Relaxed surfaces of CdGeCu2Se4 (I-42m)

Miller indices refer to the conventional cell with roughly a = 5.8 Å, c = 11.1 Å. A slab's termination, or an adsorbate's site, needn't be the most stable one. Unless it was free, the lattice is the bulk crystal's, which may come from another functional.

A (110) slab with CO added as an adsorbate (1 C, 3 Cd, 6 Cu, 3 Ge, 1 O and 12 Se atoms), relaxed in r2SCAN with the first 14 atoms held:
26
Lattice="6.8826 0 0 -2.039 6.5736 0 0 0 26.6281" pbc="T T F"
Se 3.4 2.526 5.83
Cu 5.455 2.787 6.645
Ge 2.614 3.343 7.836
Se 2.273 5.719 7.771
Se 0.267 2.656 8.106
Cd 6.574 0.13 8.439
Se 3.671 2.449 9.836
Cu 3.667 0.007 9.904
Cu -0.994 3.326 10.061
Se -0.684 5.711 10.193
Ge 0.13 0.027 12.064
Se 0.009 2.432 12.064
Cd 2.517 3.354 12.064
Se 2.622 6.024 12.064
Se -0.699 5.721 13.957
Cu 3.65 0.026 14.218
Se 3.722 2.462 14.214
Cu -0.883 3.282 14.18
Cd 6.512 0.195 15.638
Se 0.267 2.656 16.218
Ge 2.626 3.334 16.178
Se 2.26 5.705 16.343
Cu 5.623 3.846 17.62
Se 3.759 2.474 17.983
C -0.852 5.399 18.446
O -0.648 6.302 19.101

A (110) slab (3 Cd, 6 Cu, 3 Ge and 12 Se atoms), relaxed in r2SCAN with the first 14 atoms held:
24
Lattice="6.8826 0 0 -2.039 6.5736 0 0 0 26.6281" pbc="T T F"
Se 3.4 2.526 5.83
Cu 5.455 2.787 6.645
Ge 2.614 3.343 7.836
Se 2.273 5.719 7.771
Se 0.267 2.656 8.106
Cd 6.574 0.13 8.439
Se 3.671 2.449 9.836
Cu 3.667 0.007 9.904
Cu -0.994 3.326 10.061
Se -0.684 5.711 10.193
Ge 0.13 0.027 12.064
Se 0.009 2.432 12.064
Cd 2.517 3.354 12.064
Se 2.622 6.024 12.064
Se -0.68 5.719 13.935
Cu -0.984 3.333 14.075
Cu 3.67 0.022 14.226
Se 3.675 2.462 14.294
Cd 6.568 0.124 15.681
Se 0.267 2.651 16.027
Ge 2.607 3.345 16.294
Se 2.268 5.723 16.359
Cu 5.451 2.794 17.482
Se 3.398 2.535 18.3

A (110) slab (3 Cd, 6 Cu, 3 Ge and 12 Se atoms), relaxed in HSE06+D4 with the first 14 atoms held:
24
Lattice="6.8826 0 0 -2.039 6.5736 0 0 0 26.6281" pbc="T T F"
Se 3.4 2.526 5.83
Cu 5.455 2.787 6.645
Ge 2.614 3.343 7.836
Se 2.273 5.719 7.771
Se 0.267 2.656 8.106
Cd 6.574 0.13 8.439
Se 3.671 2.449 9.836
Cu 3.667 0.007 9.904
Cu -0.994 3.326 10.061
Se -0.684 5.711 10.193
Ge 0.13 0.027 12.064
Se 0.009 2.432 12.064
Cd 2.517 3.354 12.064
Se 2.622 6.024 12.064
Se -0.716 5.741 13.927
Cu -1.017 3.356 14.04
Cu 3.637 0.026 14.213
Se 3.653 2.464 14.26
Cd 6.537 0.14 15.655
Se 0.26 2.654 15.978
Ge 2.582 3.325 16.226
Se 2.266 5.687 16.341
Cu 5.452 2.794 17.468
Se 3.357 2.464 18.208

A (110) slab with CO added as an adsorbate (1 C, 3 Cd, 6 Cu, 3 Ge, 1 O and 12 Se atoms), relaxed in HSE06+D4 with the first 14 atoms held:
26
Lattice="6.8826 0 0 -2.039 6.5736 0 0 0 26.6281" pbc="T T F"
Se 3.4 2.526 5.83
Cu 5.455 2.787 6.645
Ge 2.614 3.343 7.836
Se 2.273 5.719 7.771
Se 0.267 2.656 8.106
Cd 6.574 0.13 8.439
Se 3.671 2.449 9.836
Cu 3.667 0.007 9.904
Cu -0.994 3.326 10.061
Se -0.684 5.711 10.193
Ge 0.13 0.027 12.064
Se 0.009 2.432 12.064
Cd 2.517 3.354 12.064
Se 2.622 6.024 12.064
Se -0.744 5.749 13.959
Cu -0.894 3.314 14.149
Cu 3.606 0.034 14.205
Se 3.717 2.469 14.179
Cd 6.462 0.242 15.602
Ge 2.634 3.323 16.127
Se 0.296 2.66 16.173
Se 2.266 5.674 16.328
Cu 5.638 3.821 17.595
Se 3.762 2.436 17.917
C -0.821 5.42 18.4
O -0.616 6.362 18.98
